Relaxed structures from a DFT study of an O vacancy holding one H in amorphous In-Ga oxide (In:Ga = 1:2)

They can include metastable forms and reference structures, such as a clean host or a free molecule. Learned potentials proposed many of the starting structures, and made any amorphous part.

A periodic cell (Ga48HIn24O107, charge +1), relaxed in r2SCAN:
180
Lattice="13.0232 0 0 0 13.0232 0 0 0 13.0232" pbc="T T T"
In 12.74 0.415 0
In 10.176 5.242 0.014
O 2.294 10.428 0.061
O 0.474 7.189 0.162
Ga 9.271 8.163 0.482
O 9.576 10.027 0.501
Ga 11.305 10.639 0.458
O 9.305 3.379 0.561
O 8.449 6.398 0.613
O 2.945 1.096 0.679
O 0.499 2.247 0.67
O 12.008 4.394 0.715
Ga 2.689 12.238 0.679
Ga 7.475 3.434 0.965
O 8.954 12.483 1.032
In 2.223 8.41 1.106
In 3.509 4.813 1.158
Ga 0.455 5.667 1.235
O 11.096 1.323 1.298
O 6.713 1.777 1.326
O 6.873 9.511 1.443
In 5.083 10.634 1.421
In 5.851 7.576 1.647
O 0.957 12.658 1.565
Ga 8.144 10.882 1.718
Ga 11.984 2.929 2.008
O 5.181 5.608 2.043
O 6.545 12.156 1.967
Ga 1.699 1.645 2.089
O 2.146 6.252 2.071
O 4.187 8.787 2.093
O 11.61 11.045 2.204
O 3.527 11.694 2.237
O 9.431 8.334 2.412
O 2.722 3.479 2.641
O 7.688 4.104 2.703
In 10.114 12.97 2.698
Ga 6.744 0.752 2.946
O 1.682 9.343 2.85
O 12.847 5.237 2.986
In 0.613 11.155 3.043
O 10.014 5.656 3.062
O 0.232 2.241 3.155
O 6.956 6.923 3.302
Ga 8.789 6.995 3.429
O 2.742 1.035 3.499
O 10.746 2.946 3.493
Ga 6.225 5.019 3.455
O 8.913 11.023 3.484
In 10.656 9.593 3.551
O 8.433 0.903 3.693
Ga 9.292 4.015 3.673
Ga 3.891 2.415 3.783
In 1.701 5.076 3.899
Ga 11.581 6.162 3.948
O 11.927 7.936 3.962
Ga 3.316 9.234 3.992
Ga 3.519 12.415 3.957
O 5.251 0.864 4.052
O 5.24 3.604 4.125
O 11.256 0.055 4.449
O 4.435 10.727 4.458
O 1.831 11.811 4.538
O 12.413 10.357 4.624
In 12.215 2.026 4.931
O 4.448 7.968 4.941
O 3.17 5.368 5.247
Ga 0.236 8.61 5.192
O 8.698 7.193 5.268
In 6.452 7.529 5.341
O 8.791 4.338 5.393
O 6.293 5.43 5.427
O 0.857 6.67 5.427
O 2.047 9.002 5.4
O 0.549 3.934 5.557
O 10.084 9.93 5.643
In 8.176 10.983 5.633
In 9.075 1.217 5.669
O 3.502 2.613 5.689
O 11.195 5.675 5.745
Ga 11.329 11.614 5.681
Ga 4.631 4.476 5.792
O 0.732 1.36 6.177
In 5.319 1.364 6.228
O 7.337 2.113 6.218
O 6.97 9.33 6.19
Ga 4.841 11.159 6.195
O 3.728 12.681 6.22
In 2.925 7.23 6.268
O 6.413 12.198 6.255
Ga 1.803 2.8 6.406
Ga 12.898 5.455 6.428
In 1.615 12.556 6.432
O 10.744 2.142 6.468
Ga 9.423 5.934 6.469
O 9.614 12.363 6.494
Ga 7.311 3.947 6.57
O 12.373 8.469 6.934
O 12.728 11.722 6.859
Ga 10.579 8.899 7.107
O 5.47 3.614 7.207
O 4.203 6.016 7.557
O 4.847 10.014 7.72
O 8.419 4.928 7.798
O 9.691 7.43 7.797
H 6.567 7.307 7.896
Ga 6.702 9.556 8.024
O 7.854 11.026 8.005
O 2.089 3.342 8.105
O 2.259 8.302 8.051
O 5.54 0.901 8.212
O 0.122 5.724 8.2
Ga 11.011 1.881 8.254
O 10.529 10.317 8.305
Ga 6.695 12.479 8.31
In 0.332 7.795 8.628
Ga 9.496 11.947 8.601
Ga 12.636 12.112 8.627
O 1.256 12.959 8.651
O 11.102 0.1 8.818
In 3.883 4.221 8.8
Ga 5.454 6.626 8.812
O 8.244 0.344 8.94
O 12.307 3.056 8.886
Ga 3.535 9.274 8.879
Ga 0.815 4.227 9.23
O 9.755 2.672 9.43
Ga 8.583 4.53 9.64
O 7.301 9.025 9.65
O 12.818 10.631 9.729
In 9.024 7.761 9.829
O 4.558 7.979 9.752
O 2.309 5.143 9.931
O 5.665 11.957 9.857
Ga 5.079 0.917 9.966
O 7.302 3.292 10.045
O 5.287 5.289 10.049
Ga 11.081 10.119 10.105
Ga 8.146 1.651 10.246
O 4.471 2.728 10.212
O 3.009 10.426 10.214
Ga 1.702 0.595 10.274
O 7.835 6.151 10.328
O 10.995 8.301 10.346
Ga 11.269 3.578 10.378
O 9.672 11.232 10.484
O 3.488 0.305 10.743
O 0.62 7.905 10.66
O 12.853 4.632 10.903
O 10.023 4.842 10.899
O 1.452 2.322 10.985
Ga 4.43 11.327 11.074
Ga 5.78 3.82 11.156
O 6.401 1.254 11.267
In 1.16 10.442 11.344
Ga 7.192 9.8 11.393
In 1.718 6.25 11.5
Ga 4.639 8.034 11.585
O 0.989 12.563 11.617
O 9.018 0.959 11.78
O 11.628 2.345 11.782
O 5.348 9.734 11.788
Ga 12.179 7.915 11.924
O 8.269 8.358 11.882
In 3.293 2.213 12.013
Ga 7.36 6.258 12.129
O 7.547 11.437 12.149
Ga 9.323 12.116 12.122
Ga 0.33 3.392 12.236
O 3.109 7.522 12.417
O 12.402 9.708 12.369
O 6.975 4.412 12.507
O 11.2 12.18 12.483
O 4.426 3.777 12.635
O 5.814 7.091 12.618
Ga 10.139 1.936 12.834
O 4.606 12.034 12.813
O 10.822 7.231 12.946
In 6.528 0.111 12.983
O 1.611 4.667 12.999

A periodic cell (Ga48HIn24O107, charge +1), relaxed in HSE06:
180
Lattice="13.0232 0 0 0 13.0232 0 0 0 13.0232" pbc="T T T"
In 12.742 0.408 0.025
O 2.292 10.454 0.051
O 0.491 7.2 0.166
O 9.305 3.385 0.533
Ga 9.295 8.144 0.475
O 9.589 10.005 0.496
Ga 11.314 10.618 0.46
O 8.485 6.38 0.593
O 2.925 1.089 0.668
O 0.493 2.24 0.671
O 12.008 4.396 0.731
Ga 2.691 12.237 0.705
Ga 7.487 3.437 0.962
O 8.979 12.451 1.049
In 2.225 8.424 1.085
In 3.51 4.798 1.17
Ga 0.463 5.677 1.234
O 11.086 1.323 1.305
O 6.741 1.77 1.313
O 6.862 9.523 1.46
In 5.097 10.656 1.452
In 5.833 7.587 1.65
O 0.953 12.644 1.576
Ga 8.157 10.866 1.726
Ga 11.976 2.926 2.007
O 5.175 5.621 2.038
O 6.561 12.168 1.962
Ga 1.701 1.651 2.094
O 2.159 6.239 2.066
O 4.187 8.801 2.078
O 11.62 10.998 2.207
O 3.545 11.708 2.249
O 9.441 8.329 2.412
O 2.721 3.472 2.644
O 7.689 4.105 2.703
In 10.108 12.966 2.706
O 1.701 9.361 2.821
Ga 6.755 0.761 2.939
O 12.86 5.271 2.99
O 0.224 2.238 3.15
O 10.007 5.665 3.09
In 0.597 11.138 3.05
O 6.952 6.937 3.291
Ga 6.224 5.03 3.444
Ga 8.783 7.003 3.432
O 2.762 1.034 3.487
O 10.748 2.961 3.495
O 8.912 11.005 3.496
In 10.655 9.585 3.56
O 8.442 0.899 3.699
Ga 9.291 4.025 3.683
Ga 3.9 2.414 3.789
In 1.704 5.084 3.893
Ga 11.579 6.164 3.954
O 11.916 7.936 3.988
Ga 3.308 9.231 3.983
Ga 3.485 12.405 3.978
O 5.281 0.902 4.06
O 5.223 3.631 4.116
O 11.271 0.037 4.43
O 4.409 10.725 4.469
O 1.796 11.824 4.538
O 12.406 10.346 4.634
In 12.212 2.005 4.918
O 4.448 7.975 4.94
O 3.164 5.374 5.24
Ga 0.221 8.602 5.213
O 8.682 7.188 5.269
In 6.447 7.536 5.332
O 8.781 4.344 5.398
O 6.286 5.448 5.414
O 0.853 6.668 5.449
O 2.035 8.979 5.374
O 0.56 3.933 5.543
In 8.179 10.966 5.643
In 9.057 1.208 5.674
O 3.508 2.612 5.689
O 10.087 9.925 5.652
Ga 11.325 11.61 5.677
Ga 4.632 4.492 5.783
O 11.191 5.673 5.75
O 0.739 1.372 6.16
In 5.325 1.377 6.222
O 7.339 2.116 6.227
O 6.978 9.319 6.203
Ga 4.835 11.165 6.195
O 3.712 12.68 6.187
In 2.926 7.231 6.252
O 6.411 12.181 6.258
O 10.74 2.115 6.45
Ga 1.808 2.81 6.4
Ga 12.895 5.435 6.418
In 1.601 12.571 6.427
Ga 9.417 5.94 6.471
O 9.601 12.359 6.467
Ga 7.31 3.952 6.574
O 12.724 11.738 6.854
O 12.378 8.471 6.962
Ga 10.585 8.903 7.121
O 5.473 3.63 7.192
O 4.179 6.009 7.556
O 4.846 10.024 7.723
O 8.424 4.923 7.803
O 9.69 7.437 7.802
H 6.563 7.295 7.904
O 2.273 8.309 8.037
Ga 6.701 9.569 8.031
O 7.851 11.036 8.01
O 2.092 3.345 8.101
O 5.517 0.892 8.197
Ga 11.002 1.884 8.241
O 0.123 5.697 8.187
O 10.53 10.331 8.303
Ga 6.689 12.485 8.305
In 0.37 7.745 8.604
Ga 9.49 11.955 8.611
Ga 12.63 12.117 8.622
O 1.249 12.967 8.649
O 11.096 0.102 8.791
In 3.874 4.22 8.808
Ga 5.424 6.626 8.801
O 8.234 0.349 8.938
O 12.306 3.039 8.882
Ga 3.535 9.283 8.883
Ga 0.814 4.219 9.232
O 9.755 2.662 9.427
Ga 8.588 4.525 9.646
O 7.317 9.034 9.65
O 12.811 10.655 9.745
In 9.014 7.759 9.831
O 4.552 7.981 9.752
O 5.645 11.966 9.846
O 2.303 5.144 9.931
Ga 5.077 0.915 9.96
O 5.287 5.284 10.034
O 7.318 3.291 10.084
Ga 11.077 10.129 10.096
O 4.484 2.731 10.215
O 3.005 10.43 10.222
Ga 1.698 0.612 10.267
Ga 8.145 1.641 10.258
O 7.86 6.145 10.349
Ga 11.276 3.554 10.375
O 10.951 8.332 10.378
O 9.691 11.26 10.483
O 0.577 7.826 10.631
O 3.482 0.32 10.744
O 12.854 4.603 10.898
O 10.038 4.824 10.888
O 1.47 2.332 10.989
Ga 4.438 11.321 11.08
Ga 5.776 3.832 11.16
O 6.405 1.227 11.259
In 1.154 10.506 11.349
Ga 7.201 9.794 11.405
In 1.721 6.244 11.505
Ga 4.643 8.039 11.584
O 0.958 12.599 11.601
O 9.023 0.952 11.791
O 11.628 2.342 11.79
O 5.357 9.732 11.763
Ga 12.186 7.92 11.914
O 8.26 8.348 11.893
In 3.301 2.199 12.012
Ga 7.363 6.263 12.14
Ga 9.336 12.112 12.133
Ga 0.339 3.385 12.237
O 7.562 11.434 12.152
O 3.099 7.543 12.396
O 12.433 9.705 12.373
O 6.946 4.424 12.525
O 11.21 12.171 12.512
O 4.401 3.773 12.635
O 5.819 7.107 12.625
Ga 10.142 1.935 12.835
O 4.624 12.025 12.818
O 10.844 7.217 12.938
In 6.53 0.101 12.977
O 1.604 4.673 12.998
In 10.197 5.232 13.006

A periodic cell (Ga48HIn24O107, net moment 1 μB), relaxed in r2SCAN:
180
Lattice="13.0232 0 0 0 13.0232 0 0 0 13.0232" pbc="T T T"
In 6.422 0.008 0.018
In 12.834 0.411 0.024
O 1.633 4.726 -0.001
In 10.22 5.215 0.025
O 2.224 10.448 0.098
O 0.526 7.27 0.2
Ga 11.309 10.682 0.379
Ga 9.324 8.15 0.462
O 9.602 10.038 0.469
O 9.331 3.354 0.591
O 8.507 6.373 0.572
O 3.036 1.082 0.73
O 0.576 2.257 0.675
O 12.057 4.41 0.734
Ga 2.959 12.169 0.753
Ga 7.491 3.427 0.974
O 8.961 12.544 0.957
In 2.358 8.492 1.123
In 3.544 4.807 1.174
O 11.155 1.343 1.314
O 6.71 1.773 1.282
Ga 0.503 5.738 1.266
O 6.909 9.583 1.503
In 5.863 7.662 1.556
Ga 8.226 10.913 1.636
O 1.087 12.663 1.571
Ga 12.021 2.952 2.026
O 5.21 5.678 1.971
Ga 1.761 1.632 2.1
O 2.191 6.288 2.107
O 11.684 11.018 2.115
O 6.638 12.212 2.117
O 4.234 8.79 2.291
O 9.494 8.331 2.361
O 3.751 11.748 2.351
O 2.753 3.525 2.686
O 7.649 4.123 2.704
In 10.128 13.007 2.653
In 5.466 10.549 2.758
O 1.66 9.329 2.873
Ga 6.804 0.885 2.952
O 12.873 5.279 2.999
In 0.591 11.139 2.984
O 9.984 5.682 3.08
O 0.263 2.234 3.154
O 6.984 7.013 3.199
Ga 8.788 7.062 3.432
O 9.097 11.15 3.359
O 2.809 1.12 3.538
O 10.783 3.034 3.517
Ga 6.225 5.18 3.461
In 10.659 9.618 3.501
O 8.516 1.062 3.627
Ga 9.259 4.029 3.657
Ga 3.954 2.512 3.873
In 1.736 5.114 3.922
Ga 11.564 6.159 3.95
O 11.888 7.941 3.974
Ga 3.324 12.454 4.033
O 5.386 1.094 4.103
Ga 3.139 9.131 4.099
O 5.202 3.82 4.187
O 11.185 0.133 4.487
O 4.183 10.702 4.549
O 1.629 11.934 4.522
O 6.717 9.831 4.565
O 12.351 10.383 4.595
In 12.265 2.102 4.948
O 4.284 7.954 5.047
In 6.415 7.858 5.221
Ga 0.133 8.616 5.234
O 6.22 5.784 5.341
O 8.702 7.317 5.263
O 8.677 4.425 5.354
O 0.805 6.68 5.438
O 3.054 5.272 5.455
O 1.903 9.042 5.511
In 8.125 10.991 5.512
In 9.235 1.163 5.588
O 0.528 3.952 5.57
O 10.019 9.918 5.606
O 11.147 5.673 5.743
Ga 11.293 11.617 5.655
O 3.55 2.575 5.764
Ga 4.759 4.747 5.878
O 0.751 1.431 6.209
In 5.409 1.465 6.242
Ga 4.775 11.196 6.223
O 3.642 12.686 6.154
O 6.325 12.237 6.256
O 7.537 1.98 6.351
Ga 1.858 2.866 6.408
Ga 12.848 5.46 6.439
Ga 9.36 5.988 6.442
In 2.814 7.191 6.365
O 10.788 2.193 6.482
O 9.59 12.314 6.485
In 1.546 12.602 6.465
Ga 7.489 3.786 6.681
O 12.676 11.726 6.847
O 12.284 8.459 6.95
O 5.656 3.649 7.101
Ga 10.49 8.908 7.082
O 4.258 5.935 7.587
O 4.838 9.943 7.651
O 8.54 4.869 7.823
O 9.612 7.441 7.78
O 7.788 10.864 7.779
H 6.665 7.223 7.984
Ga 6.696 9.352 7.998
O 2.069 3.37 8.139
O 2.204 8.233 8.123
O 5.575 0.916 8.201
O 0.079 5.749 8.211
Ga 6.659 12.401 8.228
Ga 11.024 1.868 8.259
O 10.51 10.283 8.328
Ga 9.49 11.876 8.565
Ga 12.604 12.077 8.627
O 1.205 12.965 8.625
In 0.213 7.838 8.683
O 11.076 0.074 8.802
Ga 5.532 6.539 8.841
O 12.321 3.031 8.918
In 3.84 4.222 8.877
Ga 3.529 9.222 8.859
O 8.203 0.178 8.973
Ga 0.788 4.272 9.249
O 9.752 2.626 9.427
O 12.861 10.546 9.641
Ga 8.624 4.47 9.666
O 4.575 7.923 9.699
O 7.372 9.05 9.664
In 9.048 7.745 9.835
O 5.61 11.926 9.758
Ga 5.08 0.873 9.944
O 2.289 5.195 9.94
O 7.308 3.246 10.033
O 5.28 5.26 10.115
Ga 1.662 0.662 10.221
Ga 8.11 1.575 10.227
O 4.498 2.708 10.2
O 11.08 8.216 10.237
Ga 11.13 10.073 10.151
O 3.022 10.38 10.201
O 7.874 6.112 10.324
Ga 11.287 3.53 10.406
O 9.709 11.186 10.498
O 3.435 0.344 10.652
O 0.675 7.909 10.688
O 12.847 4.642 10.921
O 10.035 4.782 10.932
O 1.48 2.363 11.006
Ga 4.467 11.267 11.048
Ga 5.793 3.765 11.171
O 6.4 1.172 11.268
In 1.179 10.491 11.318
Ga 7.242 9.802 11.399
In 1.784 6.295 11.539
Ga 4.696 8.039 11.53
O 0.875 12.587 11.477
O 9.081 0.983 11.717
O 5.4 9.719 11.661
O 11.669 2.347 11.821
Ga 12.232 7.901 11.915
O 8.344 8.368 11.872
In 3.329 2.131 12.023
Ga 7.396 6.201 12.121
O 7.561 11.454 12.127
Ga 9.329 12.162 12.074
O 12.285 9.756 12.166
Ga 0.368 3.425 12.26
O 3.201 7.544 12.447
O 6.993 4.377 12.5
O 11.217 12.261 12.484
O 4.42 3.743 12.632
O 5.893 7.123 12.558
O 4.556 12.096 12.693
Ga 10.168 1.912 12.843
O 10.869 7.217 12.912

A periodic cell (Ga48HIn24O107, net moment 1 μB), relaxed in HSE06:
180
Lattice="13.0232 0 0 0 13.0232 0 0 0 13.0232" pbc="T T T"
In 6.429 0.003 0.008
In 12.827 0.404 0.044
O 1.628 4.723 0
In 10.239 5.207 0.005
O 2.259 10.475 0.076
O 0.542 7.263 0.197
Ga 11.322 10.663 0.389
Ga 9.341 8.131 0.461
O 9.618 10.015 0.459
O 9.331 3.359 0.571
O 8.536 6.354 0.559
O 3.012 1.075 0.719
O 0.563 2.247 0.681
O 12.056 4.406 0.756
Ga 2.975 12.174 0.755
Ga 7.501 3.43 0.973
O 8.982 12.511 0.964
In 2.359 8.524 1.091
In 3.544 4.786 1.191
O 11.139 1.332 1.323
O 6.736 1.766 1.269
Ga 0.515 5.738 1.272
O 6.899 9.589 1.52
In 5.847 7.67 1.56
Ga 8.237 10.893 1.637
O 1.075 12.653 1.579
Ga 12.011 2.936 2.024
O 5.202 5.69 1.96
Ga 1.756 1.616 2.105
O 2.203 6.264 2.107
O 11.675 11.01 2.129
O 6.639 12.217 2.107
O 4.23 8.803 2.276
O 9.502 8.33 2.366
O 3.763 11.757 2.353
O 2.748 3.512 2.691
O 7.654 4.125 2.704
In 10.129 12.98 2.655
O 1.67 9.349 2.836
In 5.468 10.563 2.758
Ga 6.818 0.883 2.941
O 12.889 5.309 3.011
In 0.574 11.13 2.986
O 9.983 5.696 3.101
O 0.254 2.222 3.15
O 6.989 7.023 3.177
Ga 6.219 5.188 3.443
Ga 8.785 7.071 3.438
O 9.098 11.131 3.362
O 2.834 1.109 3.525
O 10.786 3.044 3.52
In 10.658 9.613 3.512
O 8.529 1.038 3.62
Ga 9.265 4.045 3.66
Ga 3.962 2.505 3.88
In 1.748 5.104 3.916
Ga 11.567 6.164 3.954
O 11.883 7.943 3.998
Ga 3.297 12.436 4.037
O 5.427 1.132 4.115
Ga 3.137 9.135 4.074
O 5.184 3.836 4.158
O 11.183 0.125 4.486
O 4.182 10.699 4.537
O 1.6 11.94 4.513
O 6.713 9.836 4.583
O 12.342 10.376 4.604
In 12.278 2.094 4.944
O 4.283 7.975 5.039
In 6.407 7.863 5.197
O 6.191 5.811 5.299
O 8.685 7.313 5.269
Ga 0.126 8.607 5.252
O 8.681 4.44 5.355
O 3.068 5.284 5.433
O 0.808 6.675 5.47
O 1.897 9.023 5.475
In 8.126 10.972 5.527
In 9.263 1.14 5.563
O 0.548 3.94 5.561
O 10.019 9.905 5.613
O 11.151 5.677 5.745
Ga 11.292 11.61 5.659
O 3.566 2.579 5.769
Ga 4.772 4.74 5.862
O 3.606 12.654 6.137
O 0.771 1.432 6.192
In 5.462 1.505 6.234
Ga 4.768 11.199 6.215
In 2.829 7.189 6.332
O 6.315 12.232 6.261
O 7.597 1.958 6.365
Ga 1.875 2.861 6.416
Ga 12.851 5.432 6.425
Ga 9.364 5.998 6.448
O 10.8 2.178 6.466
O 9.582 12.3 6.464
In 1.532 12.6 6.46
Ga 7.545 3.763 6.685
O 12.675 11.732 6.853
O 5.718 3.642 7.035
O 12.297 8.469 6.981
Ga 10.498 8.908 7.093
O 4.252 5.894 7.591
O 4.832 9.954 7.651
O 8.57 4.857 7.831
O 9.622 7.447 7.794
O 7.782 10.881 7.784
H 6.687 7.18 7.999
Ga 6.686 9.382 8.02
O 2.06 3.378 8.146
O 2.233 8.223 8.094
O 5.551 0.924 8.181
Ga 11.004 1.877 8.248
O 0.058 5.709 8.198
Ga 6.646 12.42 8.218
O 10.501 10.305 8.309
In 0.274 7.764 8.644
Ga 9.474 11.896 8.56
Ga 12.593 12.101 8.627
O 1.188 12.988 8.627
O 11.058 0.083 8.77
Ga 5.519 6.531 8.829
O 12.311 3.008 8.927
In 3.792 4.25 8.928
Ga 3.531 9.229 8.859
O 8.185 0.191 8.969
Ga 0.763 4.256 9.26
O 9.746 2.619 9.432
Ga 8.63 4.467 9.678
O 4.581 7.929 9.69
O 7.381 9.063 9.673
O 12.829 10.607 9.691
O 5.585 11.939 9.737
In 9.027 7.745 9.844
Ga 5.072 0.886 9.93
O 2.246 5.221 9.944
O 7.317 3.25 10.067
O 5.267 5.27 10.121
Ga 11.1 10.095 10.108
Ga 1.655 0.688 10.216
Ga 8.1 1.57 10.241
O 4.503 2.726 10.201
O 3.01 10.383 10.199
O 7.889 6.107 10.346
O 11.005 8.275 10.313
Ga 11.282 3.501 10.417
O 9.707 11.222 10.483
O 3.428 0.373 10.641
O 0.609 7.834 10.651
O 12.833 4.609 10.927
O 10.044 4.765 10.933
O 1.493 2.381 11.012
Ga 4.465 11.272 11.039
Ga 5.787 3.782 11.178
O 6.397 1.153 11.255
In 1.173 10.557 11.332
Ga 7.238 9.795 11.42
Ga 4.695 8.041 11.522
O 0.878 12.63 11.489
In 1.765 6.298 11.56
O 5.395 9.724 11.645
O 9.074 0.974 11.731
O 11.661 2.334 11.836
Ga 12.227 7.92 11.919
O 8.315 8.353 11.896
In 3.331 2.122 12.024
Ga 7.393 6.211 12.136
O 7.568 11.447 12.137
Ga 9.338 12.155 12.081
Ga 0.37 3.417 12.271
O 12.386 9.742 12.257
O 3.18 7.576 12.415
O 6.966 4.392 12.52
O 11.229 12.24 12.495
O 4.401 3.734 12.638
O 5.885 7.138 12.566
O 4.563 12.119 12.673
Ga 10.162 1.906 12.851
O 10.889 7.205 12.923

A periodic cell (Ga48HIn24O107, charge -1), relaxed in r2SCAN:
180
Lattice="13.0232 0 0 0 13.0232 0 0 0 13.0232" pbc="T T T"
In 12.82 0.399 0.013
In 10.208 5.222 0.015
In 6.453 13.018 0.027
O 2.231 10.454 0.104
O 0.517 7.251 0.176
Ga 9.293 8.159 0.446
O 9.604 10.037 0.448
Ga 11.323 10.651 0.367
O 9.325 3.358 0.593
O 8.488 6.385 0.59
O 3.023 1.054 0.722
O 0.571 2.246 0.665
O 12.056 4.405 0.712
Ga 2.987 12.149 0.759
O 8.949 12.552 0.947
Ga 7.486 3.429 0.996
In 2.37 8.489 1.126
In 3.568 4.82 1.183
Ga 0.513 5.73 1.245
O 11.148 1.335 1.3
O 6.721 1.772 1.298
O 6.92 9.573 1.487
In 5.905 7.651 1.635
Ga 8.24 10.9 1.628
O 1.07 12.663 1.579
Ga 12.037 2.946 2.001
O 5.249 5.661 2.006
Ga 1.733 1.561 2.092
O 2.206 6.298 2.085
O 11.722 10.937 2.094
O 6.644 12.218 2.126
O 4.25 8.784 2.31
O 9.453 8.339 2.36
O 3.769 11.732 2.363
In 10.099 0.013 2.669
O 2.774 3.557 2.699
O 7.655 4.11 2.734
In 5.505 10.542 2.797
O 1.686 9.316 2.879
Ga 6.79 0.888 2.968
O 12.887 5.281 2.977
O 9.998 5.7 3.048
In 0.597 11.117 2.987
O 0.275 2.239 3.143
O 6.96 6.984 3.349
O 9.131 11.161 3.325
O 2.82 1.118 3.513
O 10.793 3.023 3.48
Ga 6.251 5.169 3.52
Ga 8.786 7.07 3.459
In 10.664 9.609 3.49
Ga 9.295 4.05 3.646
O 8.495 1.048 3.683
Ga 3.944 2.533 3.869
In 1.746 5.121 3.912
Ga 11.578 6.164 3.93
O 11.905 7.942 3.944
Ga 3.327 12.453 4.035
O 5.374 1.139 4.106
Ga 3.202 9.097 4.094
O 5.173 3.872 4.253
O 11.287 0.092 4.406
O 6.77 9.844 4.468
O 1.625 11.95 4.512
O 12.366 10.365 4.596
O 4.189 10.7 4.575
In 12.233 2.053 4.914
O 4.349 7.906 5.052
Ga 0.158 8.623 5.21
O 8.813 7.322 5.279
O 8.776 4.419 5.353
O 0.818 6.7 5.416
O 0.536 3.953 5.543
O 3.033 5.309 5.464
O 6.369 5.643 5.55
In 6.495 7.91 5.468
O 1.939 9.043 5.492
In 8.103 11.029 5.475
O 10.021 9.962 5.593
Ga 11.281 11.639 5.617
In 9.075 1.279 5.68
O 3.501 2.565 5.74
O 11.196 5.667 5.723
Ga 4.706 4.794 5.941
O 3.618 12.721 6.136
O 0.703 1.431 6.219
O 6.306 12.259 6.249
In 5.345 1.502 6.274
O 7.382 2.196 6.287
Ga 4.741 11.226 6.255
Ga 1.823 2.857 6.403
Ga 12.889 5.464 6.42
Ga 9.43 5.973 6.448
In 2.831 7.232 6.38
O 9.555 12.383 6.41
O 10.761 2.168 6.458
In 1.523 12.607 6.453
Ga 7.326 4.045 6.577
O 12.654 11.736 6.83
O 12.295 8.472 6.926
Ga 10.494 8.914 7.048
O 5.489 3.678 7.231
O 4.207 5.995 7.611
O 4.807 10.033 7.686
O 8.528 4.892 7.807
O 9.678 7.429 7.786
Ga 6.784 9.28 7.819
O 7.807 10.912 7.778
O 2.069 3.352 8.132
O 2.201 8.284 8.129
O 5.527 0.881 8.209
Ga 11.017 1.865 8.238
O 0.106 5.751 8.194
H 6.824 6.791 8.177
Ga 6.633 12.377 8.237
O 10.51 10.302 8.287
Ga 9.45 11.878 8.532
Ga 12.582 12.071 8.612
O 1.192 12.953 8.62
In 0.221 7.848 8.659
O 11.054 0.072 8.778
O 8.185 0.222 8.931
O 12.318 3.026 8.895
In 3.868 4.19 8.859
Ga 5.511 6.521 8.883
Ga 3.556 9.249 8.863
Ga 0.799 4.266 9.236
O 9.748 2.631 9.408
Ga 8.618 4.463 9.645
O 7.369 9.043 9.573
O 12.844 10.545 9.635
O 4.566 7.92 9.713
In 9.018 7.727 9.813
O 5.642 11.942 9.812
O 2.302 5.162 9.939
Ga 5.089 0.863 9.972
O 7.302 3.252 10.053
Ga 11.102 10.07 10.104
Ga 1.664 0.642 10.217
Ga 8.105 1.581 10.222
O 4.495 2.688 10.231
O 5.223 5.258 10.186
O 11.05 8.226 10.244
O 3.019 10.383 10.223
Ga 11.29 3.517 10.392
O 7.906 6.083 10.384
O 9.694 11.194 10.466
O 3.432 0.322 10.663
O 0.654 7.877 10.667
O 12.851 4.625 10.903
O 10.042 4.756 10.93
O 1.476 2.342 11.004
Ga 4.467 11.264 11.061
Ga 5.782 3.765 11.194
O 6.413 1.178 11.292
Ga 7.243 9.815 11.308
In 1.176 10.485 11.318
In 1.794 6.288 11.52
Ga 4.707 8.036 11.546
O 0.859 12.576 11.469
O 5.414 9.716 11.64
O 9.095 0.978 11.698
O 11.67 2.332 11.809
O 8.321 8.38 11.844
Ga 12.218 7.89 11.898
In 3.319 2.124 12.03
Ga 7.369 6.197 12.146
O 7.572 11.443 12.105
Ga 9.333 12.152 12.064
Ga 0.37 3.418 12.249
O 12.32 9.734 12.173
O 3.187 7.56 12.434
O 6.976 4.376 12.531
O 11.215 12.233 12.477
O 5.875 7.123 12.614
O 4.424 3.714 12.671
O 4.58 12.09 12.706
Ga 10.162 1.92 12.833
O 10.848 7.223 12.905
O 1.641 4.715 13.012
